Relaxed structures: amorphous Sn73Ge16Ga11 oxide

A learned potential made each cell by melting and quenching, and DFT then relaxed it at 0 K.

A cell of the glass, with its volume free (Ga4Ge5O66Sn25), relaxed in r2SCAN+rVV10:
100
Lattice="10.638 0 0 0 10.638 0 0 0 10.638" pbc="T T T"
O 9.505 3.049 0.009
Sn 0.331 1.565 0.066
Sn 0.733 4.897 0.143
O 3.875 8.287 0.344
O 9.28 8.642 0.279
O 4.406 3.161 0.477
Sn 8.232 6.892 0.589
O 1.765 9.825 0.637
O 6.703 8.176 0.926
O 1.291 3.115 0.972
O 5.618 5.872 1.229
Ga 2.086 8.055 1.195
Sn 6.672 10.241 1.243
Sn 7.977 3.004 1.341
O 8.335 5.052 1.467
Ge 4.965 4.357 1.622
O 10.081 0.768 1.723
Sn 3.006 2.29 1.708
Sn 4.986 7.618 1.912
O 7.124 1.37 2.146
Sn 9.819 9.385 2.104
O 0.591 5.346 2.162
O 3.162 6.833 2.302
O 5.181 9.566 2.445
O 0.688 8.155 2.487
O 6.326 3.698 2.594
O 3.463 4.168 2.587
O 8.913 7.213 2.62
O 4.345 1.326 2.802
O 7.975 9.548 2.925
O 9.331 3.202 2.952
Ga 2.208 5.496 3.123
Sn 9.468 5.273 3.203
O 1.658 1.946 3.312
O 2.807 9.125 3.537
Sn 10.276 1.509 3.761
Sn 6.175 2.148 3.881
O 5.744 7.462 3.926
O 10.617 10.081 3.92
Sn 4.26 10.331 4.081
Ge 1.23 8.712 4.222
Sn 7.764 7.883 4.28
O 7.829 5.659 4.425
O 1.476 6.823 4.43
O 8.476 1.387 4.621
O 2.085 4.455 4.729
O 6.008 0.407 4.808
O 4.449 2.617 4.969
O 10.226 4.863 5.13
Sn 2.431 2.45 5.167
O 5.004 5.111 5.34
O 9.522 7.669 5.335
O 2.978 0.506 5.424
O 0.445 2.057 5.634
O 6.862 3.114 5.612
Sn 4.574 6.948 5.567
Ge 1.342 5.683 5.796
Ga 7.744 0.35 5.932
O 4.339 8.96 5.888
O 7.304 9.112 5.885
Sn 8.348 4.433 5.968
O 1.225 8.877 5.989
Sn 5.049 3.569 6.626
O 2.91 6.377 6.671
O 2.893 3.461 6.918
Ge 9.711 7.198 7.025
Sn 2.615 9.843 6.974
O 9.178 0.127 7.156
O 5.787 7.256 7.177
O 0.565 6.156 7.324
O 8.527 5.886 7.352
Sn 5.917 9.346 7.415
Sn 10.524 1.528 7.534
O 9.012 3.191 7.519
O 6.646 0.629 7.571
O 1.869 0.897 7.77
O 6.426 4.578 7.774
O 4.249 10.216 8.219
O 9.915 8.273 8.318
O 4.752 2.446 8.381
Ge 5.952 6.128 8.54
O 2.398 8.611 8.607
Sn 2.506 6.614 8.733
Sn 2.745 2.7 8.775
O 0.672 2.761 8.938
O 7.095 8.712 8.861
Sn 8.411 4.269 9.13
Sn 8.801 9.727 9.076
O 4.391 6.127 9.227
O 10.368 0.326 9.337
Ga 6.165 1.444 9.319
O 2.23 4.647 9.388
O 7.254 5.964 9.707
O 9.722 5.635 9.942
O 7.013 3.063 10.096
Sn 3.39 10.012 10.092
O 7.742 0.389 10.3
O 2.59 1.371 10.394
O 1.519 6.778 10.54
O 5.194 0.326 10.573

A cell of the glass, with its volume free (Ga4Ge6O68Sn25), relaxed in r2SCAN+rVV10:
103
Lattice="10.8794 0 0 0 10.8794 0 0 0 10.8794" pbc="T T T"
O 1.952 0.303 0.12
O 10.242 9.708 0.376
O 4.823 0.404 0.608
Sn 6.749 3.678 0.768
O 0.973 7.264 0.752
O 8.631 3.063 0.89
O 0.008 4.442 0.888
O 2.681 5.04 1.059
O 7.529 8.623 1.139
Ge 9.1 1.369 1.187
O 10.779 1.62 1.205
O 4.85 3.723 1.26
Sn 3.849 9.555 1.316
O 9.335 6.364 1.494
Ga 4.295 5.81 1.615
O 1.756 9.343 1.749
O 4.348 7.705 2.026
Sn 1.353 0.565 2.053
Sn 4.299 1.94 2.081
O 2.32 2.415 2.097
Ga 9.28 4.566 2.079
O 6.339 1.755 2.192
Ge 8.526 7.754 2.239
Sn 1.385 4.138 2.38
O 3.393 0.193 2.625
O 7.438 4.424 2.619
Sn 0.707 7.757 2.737
O 8.695 0.642 2.772
O 9.838 8.651 2.973
O 5.135 5.635 3.289
O 10.439 3.983 3.429
O 1.314 5.945 3.356
Ge 7.265 1.201 3.56
O 7.354 7.456 3.56
O 0.508 0.338 3.788
O 4.922 9.447 3.844
O 4.705 2.92 3.919
Sn 5.157 7.525 4
Sn 6.3 4.236 4.289
O 1.724 8.488 4.286
O 1.824 3.819 4.493
O 9.973 6.449 4.491
O 7.479 2.557 4.698
Ge 0.244 5.068 4.841
O 6.618 0.202 4.927
O 3.185 1.044 5.124
O 3.676 6.867 5.27
Sn 1.278 10.28 5.289
Sn 8.245 7.082 5.35
Sn 4.578 10.578 5.412
Sn 3.372 3 5.488
O 7.715 5.084 5.484
O 6.163 7.254 5.817
O 4.984 4.465 6.034
Ga 2.013 7.52 5.974
O 2.936 9.593 6.225
O 9.329 1.112 6.333
O 10.334 4.007 6.277
O 1.229 5.779 6.285
O 0.452 8.671 6.405
O 8.295 8.898 6.435
Sn 7.401 1.397 6.481
O 1.041 0.714 6.725
O 5.359 1.965 6.755
Sn 4.671 6.371 6.99
O 9.194 6.617 7.096
O 5.162 9.596 7.071
O 2.487 3.066 7.3
Sn 8.67 4.719 7.345
Ge 10.449 0.833 7.632
O 7.722 2.995 7.651
Sn 0.906 4.21 7.727
O 3.01 7.415 7.705
Sn 9.948 8.406 7.772
Sn 6.862 9.03 7.903
Sn 5.709 3.522 7.971
O 7.091 0.255 8.092
O 6.779 5.271 8.125
Sn 3.434 9.307 8.297
O 4.222 4.81 8.457
O 5.581 7.504 8.512
O 9.812 10.326 8.543
O 0.331 2.105 8.737
O 3.996 0.418 8.782
O 1.608 10.079 8.759
O 10.105 4.799 8.872
O 8.34 8.174 9.088
Sn 2.187 1.295 9.262
O 0.186 7.646 9.28
O 1.715 5.173 9.388
Ga 6.188 6.212 9.691
Sn 5.843 0.641 9.758
O 6.068 2.652 9.84
O 6.356 9.601 9.882
O 3.136 2.863 10.114
Ge 3.267 4.629 10.132
Sn 0.056 5.928 10.435
O 3.277 8.795 10.367
Sn 1.137 9.12 10.55
Sn 8.419 9.58 10.534
O 4.567 5.862 10.638
O 8.034 0.645 10.843
O 7.272 5.408 10.863

A cell of the glass, with its volume free (Ga4Ge5O66Sn25), relaxed in r2SCAN+rVV10:
100
Lattice="10.7444 0 0 0 10.7444 0 0 0 10.7444" pbc="T T T"
Sn 1.169 5.898 0.079
Sn 5.711 8.896 0.101
Sn 0.822 0.975 0.189
O 10.736 7.539 0.152
O 5.14 3.219 0.304
O 4.395 7.282 0.269
O 7.893 3.405 0.407
O 1.632 9.935 0.455
O 2.711 4.767 0.664
O 2.632 1.784 0.776
O 0.335 2.85 0.834
O 7.086 7.524 0.801
Sn 8.729 10.48 1.257
O 2.095 7.172 1.426
Sn 9.484 3.977 1.455
O 5.877 5.084 1.52
Sn 0.79 8.7 1.644
O 8.755 5.887 1.733
O 5.006 1.409 1.921
Sn 3.805 6.079 1.904
O 10.522 0.384 2.041
Sn 2.031 3.329 1.988
O 9.344 8.719 2.013
O 5.581 9.476 1.991
Ge 5.42 3.255 2.198
O 7.594 0.855 2.311
O 0.544 4.949 2.341
Sn 6.977 6.462 2.603
O 3.853 3.896 2.741
Ge 6.037 0.22 2.786
O 9.269 2.899 3.168
O 5.086 6.828 3.298
O 1.277 2.4 3.589
O 6.372 2.807 3.578
O 0.586 8.156 3.577
Ga 10.297 1.267 3.727
O 2.768 6.003 3.727
O 7.548 5.083 4.064
Sn 0.783 6.014 4.146
Sn 9.323 8.531 4.14
O 7.483 7.666 4.171
O 3.175 8.814 4.32
O 8.922 10.473 4.343
O 0.946 0.079 4.489
O 3.713 1.142 4.458
O 6.077 10.548 4.458
Sn 7.99 3.189 4.767
O 9.647 6.589 4.773
Ge 2.073 1.42 4.881
Sn 3.922 7.021 5.071
Ga 1.478 9.088 5.297
Sn 4.327 10.181 5.318
O 9.663 1.959 5.493
O 0.971 4.612 5.497
Ge 7.862 6.148 5.505
O 1.717 7.2 5.834
Ga 8.451 0.423 6.012
O 10.388 8.943 5.956
O 7.161 1.847 6.122
O 6.059 5.926 6.075
O 5.044 8.392 6.087
O 8.515 4.626 6.36
O 2.491 10.213 6.435
O 1.801 2.087 6.452
O 4.569 3.43 6.512
O 7.962 7.498 6.762
O 3.663 5.973 6.911
O 4.871 0.102 7.155
Sn 1.484 5.54 7.158
Ge 5.237 4.874 7.26
Ga 6.444 8.561 7.26
O 7.5 10.07 7.32
O 9.704 0.218 7.542
Sn 0.147 1.928 7.492
Sn 5.548 1.983 7.473
Sn 9.671 8.206 7.595
O 10.379 6.345 7.822
O 0.506 3.908 8.05
O 6.518 3.785 8.155
Sn 9.308 4.549 8.316
Sn 3.078 10.601 8.339
O 9.137 2.527 8.468
O 2.707 8.654 8.572
O 3.82 1.783 8.784
O 1.281 0.857 8.938
O 5.682 8.161 8.883
Sn 8.188 0.526 8.973
O 4.979 5.441 9.017
Sn 3.861 7.142 9.019
O 2.114 6.049 9.051
O 6.429 1.41 9.215
O 7.897 5.703 9.332
O 8.878 8.501 9.322
Sn 6.481 4.398 10.124
O 4.313 10.249 10.163
O 9.619 0.545 10.393
O 10.135 5.06 10.382
Sn 4.469 1.407 10.647
O 7.337 10.127 10.563
Sn 8.827 6.959 10.679

A cell of the glass, with its volume free (Ga4Ge6O68Sn25), relaxed in r2SCAN+rVV10:
103
Lattice="11.1157 0 0 0 11.1157 0 0 0 11.1157" pbc="T T T"
O 6.166 4.67 0.007
O 0.621 5.323 0.052
O 8.941 9.179 0.138
Ge 10.368 4.275 0.195
O 10.827 2.551 0.291
O 3.371 4.612 0.331
Ga 9.157 11.033 0.258
Sn 3.375 2.648 0.406
Sn 6.883 8.761 0.411
O 7.366 10.998 0.571
O 11.011 10.956 0.677
O 5.38 7.195 0.892
O 2.334 9.172 0.987
O 4.876 10.581 1.057
O 2.419 0.917 1.296
Sn 6.008 1.07 1.364
O 7.362 2.642 1.525
Ga 6.055 3.992 1.694
Ge 3.295 10.417 1.672
O 9.594 4.538 1.753
O 4.724 2.654 1.932
Sn 0.55 0.886 2.351
O 6.679 8.661 2.402
O 9.741 1.264 2.489
Sn 8.88 2.961 2.773
Sn 5.596 6.921 2.887
O 6.492 5.157 2.981
O 3.712 6.442 3.099
O 10 7.585 3.211
O 6.287 0.549 3.323
O 3.446 10.188 3.383
O 8.738 10.12 3.459
O 0.53 10.238 3.487
O 1.432 2.056 3.63
Ge 10.156 9.212 3.861
O 1.163 5.293 4.03
Sn 10.408 5.907 4.212
Sn 6.9 9.701 4.164
O 9.594 4.006 4.33
O 7.43 2.76 4.427
O 4.605 2.504 4.618
O 6.001 7.767 4.646
Sn 2.596 6.511 4.68
Ga 2.773 1.941 4.831
O 1.076 7.923 4.802
Sn 2.201 9.726 4.853
Ge 6.102 1.487 4.956
O 8.36 6.01 4.989
Ge 7.97 4.267 5.337
O 3.438 8.252 5.578
O 10.224 9.335 5.631
O 2.866 0.329 5.716
O 6.376 10.973 5.659
O 7.846 8.777 5.839
O 6.355 4.986 5.949
O 2.688 3.324 6.099
O 10.677 6.145 6.243
Sn 4.664 3.96 6.28
O 3.736 5.823 6.288
Sn 7.045 6.981 6.292
O 8.942 0.792 6.734
O 6.023 2.361 6.66
O 1.354 9.738 6.729
O 8.782 3.708 6.831
Sn 0.224 8.037 6.768
Sn 8.794 10.011 7.053
O 5.704 8.081 7.397
Sn 3.735 7.611 7.536
O 1.092 1.47 7.795
Sn 10.16 4.872 7.843
O 8.161 6.133 7.849
O 1.753 7.316 7.783
Sn 2.436 10.978 7.802
Sn 2.328 3.082 8.089
O 3.633 1.361 8.173
Sn 8.635 2.037 8.192
O 10.238 9.093 8.151
O 3.943 9.606 8.154
O 4.286 3.753 8.297
O 1.144 4.714 8.33
O 6.371 0.188 8.483
Ge 5.894 9.584 8.542
O 10.359 2.934 8.59
O 7.758 9.187 8.58
Sn 5.445 1.949 8.677
O 10.525 6.602 8.753
O 5.58 5.974 8.941
O 7.159 3.021 9.079
Sn 7.335 5.283 9.563
Sn 1.26 6.411 9.637
O 1.402 10.822 9.618
O 9.471 0.702 9.663
Sn 0.281 1.475 9.736
O 3.199 6.954 9.66
Sn 9.384 8.026 9.666
O 9.218 4.661 9.974
O 2.021 2.561 10.069
O 5.55 8.971 10.127
O 0.266 8.071 10.471
O 7.861 7.042 10.56
O 5.015 1.808 10.662
Sn 4.591 5.944 10.665
Ga 1.015 9.628 10.974

A cell of the glass, with its volume free (Ga4Ge5O66Sn25), relaxed in r2SCAN+rVV10:
100
Lattice="10.7681 0 0 0 10.7681 0 0 0 10.7681" pbc="T T T"
O 8.519 0.39 0.017
O 5.098 10.018 0.02
O 1.188 1.8 0.087
Sn 10.462 0.585 0.187
Ga 0.896 3.579 0.198
O 2.59 9.711 0.346
Sn 8.702 4.445 0.726
O 5.058 5.721 0.718
Ga 8.62 7.548 0.846
O 6.798 8.199 0.76
Ge 1.528 8.369 0.922
O 2.443 4.248 0.956
O 0.086 9.545 1.016
O 6.277 1.332 1.096
Sn 5.171 7.363 1.741
Sn 4.78 0.197 1.773
O 10.419 3.897 1.752
O 3.083 7.522 1.771
O 8.332 6.01 1.999
O 3.121 1.03 2.225
O 10.043 0.891 2.255
O 4.906 3.194 2.349
O 7.879 3.279 2.252
O 0.635 7.572 2.3
Ge 3.249 3.686 2.357
O 8.793 8.452 2.533
O 5.025 9.18 2.722
Sn 10.273 9.694 3.009
Sn 9.584 2.616 3.104
O 3.409 5.217 3.295
O 5.941 6.401 3.377
Sn 6.41 2.601 3.5
Sn 2.054 6.799 3.457
O 5.606 0.743 3.626
O 2.185 2.877 3.588
O 1.312 10.093 3.578
Sn 7.974 6.769 3.801
Sn 2.417 0.819 4.075
O 8.104 1.978 4.439
O 0.923 5.405 4.465
O 7.022 8.457 4.592
Sn 5.48 9.713 4.646
O 3.64 7.289 4.722
O 10.585 2.541 4.813
O 9.435 10.443 4.759
O 8.363 5.14 4.899
Sn 4.695 5.537 4.851
O 5.93 3.886 4.985
O 1.181 7.955 4.978
O 9.414 7.565 5.08
O 3.567 10.178 5.073
Sn 1.507 3.633 5.393
O 2.053 1.646 5.872
Sn 8.379 9.148 5.923
O 3.362 4.326 6.001
Sn 9.327 1.372 6.06
Sn 0.142 6.555 6.068
Sn 2.733 8.532 6.135
O 6.71 10.537 6.093
O 5.85 6.194 6.384
Sn 7.322 4.522 6.491
O 4.77 8.686 6.641
O 4.763 1.73 6.727
O 0.35 4.62 6.773
O 1.405 9.798 7.034
O 8.43 2.877 7.055
O 1.979 6.895 7.185
O 7.669 7.836 7.239
O 9.207 10.359 7.313
O 10.698 1.9 7.521
Sn 5.471 0.193 7.648
Ge 5.921 7.622 7.61
Sn 4.071 3.328 7.702
O 8.705 5.279 7.839
O 10.233 7.565 7.765
Sn 1.71 0.896 7.878
O 5.977 4.032 7.918
Ga 10.596 9.322 8.152
Sn 10.042 3.75 8.265
O 2.346 2.671 8.351
O 3.578 10.659 8.533
O 6.057 9.261 8.626
O 3.74 5.142 8.746
Ga 8.606 6.949 8.73
O 6.451 6.651 9.027
O 6.618 0.96 9.14
Sn 2.158 6.281 9.088
O 3.741 7.784 9.189
O 0.542 10.576 9.253
O 0.803 4.766 9.456
Sn 5.505 5.019 9.739
O 8.781 8.562 9.838
Ge 3.704 9.406 9.811
O 4.713 2.958 9.867
O 9.663 3.166 10.143
O 1.112 7.487 10.23
Sn 7.202 9.81 10.224
Ge 6.223 2.207 10.348
O 9.009 6.114 10.405
O 7.06 3.8 10.454

A cell of the glass, with its volume free (Ga2Ge6O65Sn25), relaxed in r2SCAN+rVV10:
98
Lattice="10.7021 0 0 0 10.7021 0 0 0 10.7021" pbc="T T T"
O 5.499 4.993 0.09
Sn 6.902 3.46 0.175
O 2.227 5.406 0.331
Sn 3.196 1.142 0.408
Sn 8.605 0.5 0.596
Sn 8.459 7.036 0.643
O 8.237 9.137 0.75
O 8.167 5.015 0.817
O 10.429 6.339 0.846
Sn 3.796 4.186 0.913
O 5.218 2.582 0.988
O 8.4 2.528 1.141
O 5.246 8.319 1.305
O 4.492 0.145 1.625
O 2.577 2.644 1.6
O 10.203 0.924 1.681
Sn 9.687 3.965 1.683
O 2.506 7.804 1.715
O 2.022 10.603 1.8
O 7.14 0.361 2.084
Sn 1.736 6.132 2.221
Sn 6.754 9.133 2.425
O 7.583 7.285 2.485
O 0.761 4.321 2.631
Sn 3.404 9.281 2.579
Sn 5.597 1.575 2.723
O 3.364 4.907 2.734
Ge 0.564 0.138 2.798
O 6.432 3.352 3.05
O 10.677 9.357 3.424
O 9.1 4.439 3.53
Sn 2.322 3.212 3.697
O 5.067 9.124 3.714
O 3.83 1.854 3.831
O 0.897 1.384 4.041
O 1.395 6.472 4.149
O 9.769 7.029 4.278
O 7.729 9.281 4.271
O 2.513 9.112 4.447
O 6.009 0.918 4.585
Sn 7.482 3.828 4.629
Sn 7.887 7.296 4.627
O 6.553 5.827 4.665
Ga 0.757 8.244 4.687
Sn 10.517 5.255 4.872
O 8.44 2.036 5.005
O 0.784 3.522 5.23
O 3.53 3.933 5.3
O 3.911 6.994 5.601
Sn 7.425 0.075 5.743
Sn 10.337 1.899 5.697
Sn 4.644 2.059 5.743
Sn 4.202 8.935 5.672
Sn 4.909 5.391 5.917
O 5.982 3.632 6.003
O 8.698 4.724 6.013
O 9.463 0.055 6.078
O 3.746 0.214 6.151
O 6.123 9.099 6.422
O 0.292 8.563 6.533
O 0.411 5.909 6.619
O 8.505 7.446 6.594
O 6.204 1.279 7.026
O 0.773 1.103 7.283
O 3.314 2.286 7.343
Ge 10.207 7.136 7.447
O 6.205 6.381 7.476
O 3.338 8.958 7.607
O 9.561 2.793 7.68
Ga 8.583 4.378 7.819
Sn 2.683 0.363 7.897
O 4.327 4.867 7.933
Sn 10.07 10.047 7.893
O 7.857 10.134 7.922
Sn 7.23 8.128 8.005
Ge 3.127 3.675 8.368
O 1.396 3.991 8.509
O 9.601 5.704 8.712
O 9.483 8.276 8.725
O 1.224 9.758 8.741
Sn 6.143 0.401 8.754
O 1.241 7.002 8.802
O 7.033 4.2 8.924
Ge 2.301 8.357 8.897
Sn 0.185 2.249 9.079
Ge 5.742 5.681 9.079
O 4.22 0.573 9.324
O 5.955 9.186 9.333
O 4.393 6.879 9.476
O 9.757 0.612 9.559
O 1.835 1.321 9.664
Sn 0.593 5.411 9.842
O 7.151 6.942 9.763
O 3.667 3.144 9.918
O 7.116 1.407 10.105
O 3.17 9.039 10.29
Ge 4.781 8.32 10.351
O 10.549 3.625 10.553
